Relaxed crystal structures

Y6ZnS4 (Cmcm), relaxed in r2SCAN:
{"group": "Cmcm", "cell": {"a": 3.911, "b": 12.909, "c": 20.039}, "sites": [["Y", "4a", 0, 0, 0], ["Y", "4c", 0, 0.1654, 0.25], ["Y", "8f", 0, 0.2726, 0.5863], ["Y", "8f", 0, 0.4543, 0.1627], ["Zn", "4c", 0, 0.8387, 0.25], ["S", "8f", 0, 0.0905, 0.1225], ["S", "8f", 0, 0.3617, 0.0396]]}

Ta4Zn2C3 (P-3m1), relaxed in r2SCAN:
{"group": "P-3m1", "cell": {"a": 3.11, "c": 14.092}, "sites": [["C", "1a", 0, 0, 0], ["Ta", "2d", "1/3", "2/3", 0.0951], ["C", "2d", "2/3", "1/3", 0.1867], ["Ta", "2c", 0, 0, 0.2708], ["Zn", "2d", "1/3", "2/3", 0.427]]}

Zn2Ti5N4 (P-3m1), relaxed in r2SCAN:
{"group": "P-3m1", "cell": {"a": 2.991, "c": 15.951}, "sites": [["Ti", "1a", 0, 0, 0], ["N", "2d", "1/3", "2/3", 0.076], ["Ti", "2d", "2/3", "1/3", 0.1541], ["N", "2c", 0, 0, 0.2317], ["Ti", "2d", "1/3", "2/3", 0.3007], ["Zn", "2d", "2/3", "1/3", 0.4367]]}

Zn2Ti5N4 (R-3m), no spin, relaxed in r2SCAN:
{"group": "R-3m", "cell": {"a": 2.981, "c": 48.329}, "sites": [["Ti", "3a", 0, 0, 0], ["N", "6c", 0, 0, 0.3586], ["Ti", "6c", 0, 0, 0.7177], ["N", "6c", 0, 0, 0.0767], ["Ti", "6c", 0, 0, 0.4331], ["Zn", "6c", 0, 0, 0.8117]]}

HgZnTi5N4 (P3m1), relaxed in r2SCAN:
{"group": "P3m1", "cell": {"a": 3.018, "c": 16.312}, "sites": [["Ti", "1a", 0, 0, 0], ["N", "1b", "1/3", "2/3", 0.0739], ["Ti", "1c", "2/3", "1/3", 0.1499], ["N", "1a", 0, 0, 0.2256], ["Ti", "1b", "1/3", "2/3", 0.2922], ["Zn", "1c", "2/3", "1/3", 0.4241], ["Hg", "1b", "1/3", "2/3", 0.5641], ["Ti", "1c", "2/3", "1/3", 0.7091], ["N", "1a", 0, 0, 0.7744], ["Ti", "1b", "1/3", "2/3", 0.8506], ["N", "1c", "2/3", "1/3", 0.9266]]}

Hf4ZnC2Bi2 (R3m), relaxed in r2SCAN:
{"group": "R3m", "cell": {"a": 3.33, "c": 55.452}, "sites": [["Zn", "3a", 0, 0, 0], ["Hf", "3a", 0, 0, 0.3735], ["Hf", "3a", 0, 0, 0.2931], ["C", "3a", 0, 0, 0.7295], ["C", "3a", 0, 0, 0.6039], ["Hf", "3a", 0, 0, 0.0847], ["Hf", "3a", 0, 0, 0.9153], ["Bi", "3a", 0, 0, 0.4635], ["Bi", "3a", 0, 0, 0.2032]]}

Hf4ZnPb2C2 (R3m), relaxed in r2SCAN:
{"group": "R3m", "cell": {"a": 3.296, "c": 55.819}, "sites": [["Zn", "3a", 0, 0, 0], ["Hf", "3a", 0, 0, 0.3741], ["Hf", "3a", 0, 0, 0.2926], ["C", "3a", 0, 0, 0.7299], ["C", "3a", 0, 0, 0.6034], ["Hf", "3a", 0, 0, 0.0853], ["Hf", "3a", 0, 0, 0.9147], ["Pb", "3a", 0, 0, 0.4669], ["Pb", "3a", 0, 0, 0.1997]]}

Nb4ZnIn2C2 (R3m), relaxed in r2SCAN:
{"group": "R3m", "cell": {"a": 3.174, "c": 50.022}, "sites": [["Zn", "3a", 0, 0, 0], ["Nb", "3a", 0, 0, 0.3769], ["Nb", "3a", 0, 0, 0.2896], ["C", "3a", 0, 0, 0.7339], ["C", "3a", 0, 0, 0.5994], ["Nb", "3a", 0, 0, 0.0914], ["Nb", "3a", 0, 0, 0.9088], ["In", "3a", 0, 0, 0.4731], ["In", "3a", 0, 0, 0.1931]]}

Cd2Zn2Ti9N8 (P-3m1), relaxed in r2SCAN:
{"group": "P-3m1", "cell": {"a": 2.994, "c": 30.948}, "sites": [["Ti", "1a", 0, 0, 0], ["N", "2d", "1/3", "2/3", 0.0394], ["Ti", "2d", "2/3", "1/3", 0.0792], ["N", "2c", 0, 0, 0.1186], ["Ti", "2d", "1/3", "2/3", 0.1574], ["N", "2d", "2/3", "1/3", 0.1975], ["Ti", "2c", 0, 0, 0.2377], ["N", "2d", "1/3", "2/3", 0.2772], ["Ti", "2d", "2/3", "1/3", 0.3132], ["Zn", "2c", 0, 0, 0.3828], ["Cd", "2d", "2/3", "1/3", 0.4573]]}

Hg2Zn2Ti9N8 (P-3m1), relaxed in r2SCAN:
{"group": "P-3m1", "cell": {"a": 3.002, "c": 31.086}, "sites": [["Ti", "1a", 0, 0, 0], ["N", "2d", "1/3", "2/3", 0.0391], ["Ti", "2d", "2/3", "1/3", 0.0787], ["N", "2c", 0, 0, 0.1179], ["Ti", "2d", "1/3", "2/3", 0.1565], ["N", "2d", "2/3", "1/3", 0.1962], ["Ti", "2c", 0, 0, 0.2361], ["N", "2d", "1/3", "2/3", 0.2756], ["Ti", "2d", "2/3", "1/3", 0.3112], ["Zn", "2c", 0, 0, 0.38], ["Hg", "2d", "2/3", "1/3", 0.4551]]}

Ta8Hg2Zn2C7 (P-3m1), relaxed in r2SCAN:
{"group": "P-3m1", "cell": {"a": 3.145, "c": 29.127}, "sites": [["C", "1a", 0, 0, 0], ["Ta", "2d", "1/3", "2/3", 0.0451], ["C", "2d", "2/3", "1/3", 0.0888], ["Ta", "2c", 0, 0, 0.1319], ["C", "2d", "1/3", "2/3", 0.1776], ["Ta", "2d", "2/3", "1/3", 0.2228], ["C", "2c", 0, 0, 0.2672], ["Ta", "2d", "1/3", "2/3", 0.3073], ["Zn", "2d", "2/3", "1/3", 0.3814], ["Hg", "2d", "1/3", "2/3", 0.4563]]}

Hg2Zn2Ti9N8 (R-3m), no spin, relaxed in r2SCAN:
{"group": "R-3m", "cell": {"a": 3.002, "c": 93.066}, "sites": [["Ti", "3a", 0, 0, 0], ["N", "6c", 0, 0, 0.3464], ["Ti", "6c", 0, 0, 0.6929], ["N", "6c", 0, 0, 0.0394], ["Ti", "6c", 0, 0, 0.3856], ["N", "6c", 0, 0, 0.7322], ["Ti", "6c", 0, 0, 0.0789], ["N", "6c", 0, 0, 0.4254], ["Ti", "6c", 0, 0, 0.7706], ["Zn", "6c", 0, 0, 0.1269], ["Hg", "6c", 0, 0, 0.8185]]}

HgCdZn2Ti9N8 (P3m1), relaxed in r2SCAN:
{"group": "P3m1", "cell": {"a": 2.998, "c": 31.005}, "sites": [["Ti", "1a", 0, 0, 0], ["N", "1b", "1/3", "2/3", 0.0393], ["Ti", "1c", "2/3", "1/3", 0.079], ["N", "1a", 0, 0, 0.1183], ["Ti", "1b", "1/3", "2/3", 0.1571], ["N", "1c", "2/3", "1/3", 0.1969], ["Ti", "1a", 0, 0, 0.237], ["N", "1b", "1/3", "2/3", 0.2766], ["Ti", "1c", "2/3", "1/3", 0.3124], ["Zn", "1a", 0, 0, 0.3817], ["Cd", "1c", "2/3", "1/3", 0.4564], ["Hg", "1b", "1/3", "2/3", 0.5432], ["Zn", "1a", 0, 0, 0.6184], ["Ti", "1b", "1/3", "2/3", 0.6875], ["N", "1c", "2/3", "1/3", 0.7234], ["Ti", "1a", 0, 0, 0.763], ["N", "1b", "1/3", "2/3", 0.803], ["Ti", "1c", "2/3", "1/3", 0.8429], ["N", "1a", 0, 0, 0.8817], ["Ti", "1b", "1/3", "2/3", 0.921], ["N", "1c", "2/3", "1/3", 0.9607]]}

HgCdZn2Ti9N8 (R3m), relaxed in r2SCAN:
{"group": "R3m", "cell": {"a": 3, "c": 92.654}, "sites": [["Ti", "3a", 0, 0, 0], ["N", "3a", 0, 0, 0.3465], ["Ti", "3a", 0, 0, 0.6931], ["N", "3a", 0, 0, 0.0396], ["Ti", "3a", 0, 0, 0.3858], ["N", "3a", 0, 0, 0.7325], ["Ti", "3a", 0, 0, 0.0793], ["N", "3a", 0, 0, 0.4258], ["Ti", "3a", 0, 0, 0.7711], ["Zn", "3a", 0, 0, 0.1276], ["Cd", "3a", 0, 0, 0.8191], ["N", "3a", 0, 0, 0.6535], ["Ti", "3a", 0, 0, 0.3069], ["N", "3a", 0, 0, 0.9604], ["Ti", "3a", 0, 0, 0.6142], ["N", "3a", 0, 0, 0.2675], ["Ti", "3a", 0, 0, 0.9207], ["N", "3a", 0, 0, 0.5742], ["Ti", "3a", 0, 0, 0.2289], ["Zn", "3a", 0, 0, 0.8724], ["Hg", "3a", 0, 0, 0.1809]]}

HgCdZn2Ti9N8 (P2/m), relaxed in r2SCAN:
{"group": "P2/m", "cell": {"a": 5.19, "b": 3, "c": 30.965, "beta": 93.07}, "sites": [["Ti", "1a", 0, 0, 0], ["Ti", "1e", 0.5, 0.5, 0], ["N", "2m", 0.3459, 0, 0.0394], ["N", "2n", 0.846, 0.5, 0.0394], ["Ti", "2m", 0.6918, 0, 0.0792], ["Ti", "2n", 0.1919, 0.5, 0.0793], ["N", "2m", 0.0379, 0, 0.1186], ["N", "2n", 0.5379, 0.5, 0.1186], ["Ti", "2m", 0.3838, 0, 0.1575], ["Ti", "2n", 0.8837, 0.5, 0.1574], ["N", "2m", 0.7297, 0, 0.1974], ["N", "2n", 0.2296, 0.5, 0.1975], ["Ti", "2m", 0.0758, 0, 0.2376], ["Ti", "2n", 0.5759, 0.5, 0.2377], ["N", "2m", 0.4218, 0, 0.2773], ["N", "2n", 0.9218, 0.5, 0.2772], ["Ti", "2m", 0.7669, 0, 0.3132], ["Ti", "2n", 0.2661, 0.5, 0.3132], ["Zn", "2m", 0.1279, 0, 0.3829], ["Zn", "2n", 0.6163, 0.5, 0.3824], ["Hg", "2m", 0.811, 0, 0.4556], ["Cd", "2n", 0.31, 0.5, 0.4587]]}
